Relaxed surfaces of TaNSc (P4/nmm)

Miller indices refer to the conventional cell with roughly a = 3.2 Å, c = 23.6 Å. A slab's termination, or an adsorbate's site, needn't be the most stable one. Unless it was free, the lattice is the bulk crystal's, which may come from another functional.

A (001) slab (6 N, 6 Sc and 6 Ta atoms), relaxed in RPBE:
18
Lattice="3.2769 0 0 0 3.2769 0 0 0 36.5705" pbc="T T F"
N 0.819 0.819 7.518
Sc 2.458 2.458 7.546
Sc 0.819 0.819 9.693
N 2.458 2.458 9.724
Sc 2.458 2.458 11.902
N 0.819 0.819 12.019
Ta 0.819 0.819 14.116
Ta 2.458 2.458 15.709
Ta 0.819 0.819 17.41
Ta 2.458 2.458 19.16
Ta 0.819 0.819 20.862
Ta 2.458 2.458 22.455
N 2.458 2.458 24.551
Sc 0.819 0.819 24.669
N 0.819 0.819 26.847
Sc 2.458 2.458 26.878
Sc 0.819 0.819 29.025
N 2.458 2.458 29.053

A (001) slab with O added as an adsorbate (24 N, 1 O, 24 Sc and 24 Ta atoms), relaxed in RPBE with the first 36 atoms held:
73
Lattice="6.5538 0 0 0 6.5538 0 0 0 36.5705" pbc="T T F"
N 0.819 0.819 6.268
N 4.096 0.819 6.268
Sc 2.458 2.458 6.296
Sc 5.735 2.458 6.296
N 0.819 4.096 6.268
N 4.096 4.096 6.268
Sc 2.458 5.735 6.296
Sc 5.735 5.735 6.296
Sc 0.819 0.819 8.443
Sc 4.096 0.819 8.443
Sc 0.819 4.096 8.443
Sc 4.096 4.096 8.443
N 2.458 2.458 8.474
N 5.735 2.458 8.474
N 2.458 5.735 8.474
N 5.735 5.735 8.474
Sc 2.458 2.458 10.652
Sc 5.735 2.458 10.652
Sc 2.458 5.735 10.652
Sc 5.735 5.735 10.652
N 0.819 0.819 10.769
N 4.096 0.819 10.769
N 0.819 4.096 10.769
N 4.096 4.096 10.769
Ta 0.819 0.819 12.866
Ta 4.096 0.819 12.866
Ta 0.819 4.096 12.866
Ta 4.096 4.096 12.866
Ta 2.458 2.458 14.459
Ta 5.735 2.458 14.459
Ta 2.458 5.735 14.459
Ta 5.735 5.735 14.459
Ta 0.819 0.819 16.16
Ta 4.096 0.819 16.16
Ta 0.819 4.096 16.16
Ta 4.096 4.096 16.16
Ta 2.455 2.458 17.923
Ta 5.737 2.458 17.923
Ta 2.456 5.735 17.922
Ta 5.736 5.735 17.922
Ta 0.819 0.818 19.632
Ta 4.096 0.817 19.619
Ta 0.819 4.098 19.632
Ta 4.096 4.098 19.619
Ta 2.468 2.458 21.246
Ta 5.724 2.458 21.246
Ta 2.466 5.735 21.255
Ta 5.726 5.735 21.255
N 2.459 2.458 23.303
N 5.733 2.458 23.303
N 2.474 5.735 23.315
N 5.718 5.735 23.315
Sc 0.819 0.833 23.535
Sc 0.819 4.082 23.535
Sc 4.096 0.834 23.577
Sc 4.096 4.082 23.577
N 0.819 0.819 25.608
N 0.819 4.097 25.608
N 4.096 0.852 25.668
N 4.096 4.063 25.668
Sc 2.415 5.735 25.783
Sc 5.777 5.735 25.783
Sc 2.398 2.458 25.903
Sc 5.794 2.458 25.903
N 2.592 5.735 27.788
N 5.601 5.735 27.788
Sc 4.096 0.814 27.934
Sc 4.096 4.101 27.934
N 2.505 2.458 27.979
N 5.687 2.458 27.979
Sc 0.819 0.631 28.364
Sc 0.819 4.284 28.364
O 0.819 5.735 29.683

A (001) slab with O added as an adsorbate (24 N, 1 O, 24 Sc and 24 Ta atoms), relaxed in RPBE with the first 36 atoms held:
73
Lattice="6.5538 0 0 0 6.5538 0 0 0 36.5705" pbc="T T F"
N 0.819 0.819 6.268
N 4.096 0.819 6.268
Sc 2.458 2.458 6.296
Sc 5.735 2.458 6.296
N 0.819 4.096 6.268
N 4.096 4.096 6.268
Sc 2.458 5.735 6.296
Sc 5.735 5.735 6.296
Sc 0.819 0.819 8.443
Sc 4.096 0.819 8.443
Sc 0.819 4.096 8.443
Sc 4.096 4.096 8.443
N 2.458 2.458 8.474
N 5.735 2.458 8.474
N 2.458 5.735 8.474
N 5.735 5.735 8.474
Sc 2.458 2.458 10.652
Sc 5.735 2.458 10.652
Sc 2.458 5.735 10.652
Sc 5.735 5.735 10.652
N 0.819 0.819 10.769
N 4.096 0.819 10.769
N 0.819 4.096 10.769
N 4.096 4.096 10.769
Ta 0.819 0.819 12.866
Ta 4.096 0.819 12.866
Ta 0.819 4.096 12.866
Ta 4.096 4.096 12.866
Ta 2.458 2.458 14.459
Ta 5.735 2.458 14.459
Ta 2.458 5.735 14.459
Ta 5.735 5.735 14.459
Ta 0.819 0.819 16.16
Ta 4.096 0.819 16.16
Ta 0.819 4.096 16.16
Ta 4.096 4.096 16.16
Ta 2.456 2.458 17.923
Ta 5.737 2.458 17.923
Ta 2.455 5.735 17.924
Ta 5.736 5.735 17.923
Ta 0.819 0.819 19.632
Ta 4.096 0.82 19.614
Ta 0.819 4.097 19.632
Ta 4.096 4.095 19.614
Ta 2.466 2.458 21.228
Ta 5.727 2.458 21.228
Ta 2.469 5.735 21.23
Ta 5.719 5.735 21.234
N 2.458 2.458 23.322
N 5.739 2.458 23.336
N 2.446 5.735 23.335
N 5.73 5.735 23.317
Sc 0.821 0.822 23.439
Sc 4.099 0.82 23.442
Sc 0.821 4.094 23.439
Sc 4.099 4.096 23.442
N 0.827 0.814 25.619
N 4.099 0.83 25.625
Sc 5.761 2.458 25.629
N 0.827 4.101 25.619
N 4.099 4.086 25.625
Sc 2.429 5.735 25.629
Sc 2.457 2.458 25.666
Sc 5.739 5.735 25.655
Sc 4.167 0.858 27.785
N 2.452 2.458 27.835
N 5.746 2.458 27.849
Sc 4.167 4.057 27.785
N 2.501 5.735 27.797
N 5.638 5.735 27.779
Sc 0.828 0.817 27.869
Sc 0.828 4.098 27.869
O 1.695 5.735 29.033

A (001) slab (24 N, 24 Sc and 24 Ta atoms), relaxed in RPBE with the first 36 atoms held:
72
Lattice="6.5538 0 0 0 6.5538 0 0 0 36.5705" pbc="T T F"
N 0.819 0.819 6.268
N 4.096 0.819 6.268
Sc 2.458 2.458 6.296
Sc 5.735 2.458 6.296
N 0.819 4.096 6.268
N 4.096 4.096 6.268
Sc 2.458 5.735 6.296
Sc 5.735 5.735 6.296
Sc 0.819 0.819 8.443
Sc 4.096 0.819 8.443
Sc 0.819 4.096 8.443
Sc 4.096 4.096 8.443
N 2.458 2.458 8.474
N 5.735 2.458 8.474
N 2.458 5.735 8.474
N 5.735 5.735 8.474
Sc 2.458 2.458 10.652
Sc 5.735 2.458 10.652
Sc 2.458 5.735 10.652
Sc 5.735 5.735 10.652
N 0.819 0.819 10.769
N 4.096 0.819 10.769
N 0.819 4.096 10.769
N 4.096 4.096 10.769
Ta 0.819 0.819 12.866
Ta 4.096 0.819 12.866
Ta 0.819 4.096 12.866
Ta 4.096 4.096 12.866
Ta 2.458 2.458 14.459
Ta 5.735 2.458 14.459
Ta 2.458 5.735 14.459
Ta 5.735 5.735 14.459
Ta 0.819 0.819 16.16
Ta 4.096 0.819 16.16
Ta 0.819 4.096 16.16
Ta 4.096 4.096 16.16
Ta 2.458 2.458 17.924
Ta 5.734 2.458 17.924
Ta 2.458 5.735 17.925
Ta 5.734 5.735 17.925
Ta 0.819 0.819 19.624
Ta 4.096 0.819 19.626
Ta 0.819 4.096 19.624
Ta 4.096 4.096 19.626
Ta 2.457 2.458 21.234
Ta 5.735 2.458 21.234
Ta 2.455 5.735 21.232
Ta 5.737 5.735 21.232
N 2.457 2.458 23.329
N 5.735 2.458 23.329
N 2.458 5.735 23.33
N 5.735 5.735 23.33
Sc 0.819 0.819 23.446
Sc 4.096 0.818 23.445
Sc 0.819 4.097 23.446
Sc 4.096 4.097 23.445
N 0.819 0.819 25.626
N 4.096 0.819 25.626
N 0.819 4.096 25.626
N 4.096 4.096 25.626
Sc 2.458 2.458 25.658
Sc 5.735 2.458 25.658
Sc 2.458 5.735 25.657
Sc 5.735 5.735 25.657
Sc 0.819 0.819 27.806
Sc 4.096 0.819 27.806
N 2.457 2.458 27.835
N 5.735 2.458 27.835
Sc 0.819 4.096 27.806
Sc 4.096 4.096 27.806
N 2.458 5.735 27.835
N 5.735 5.735 27.835
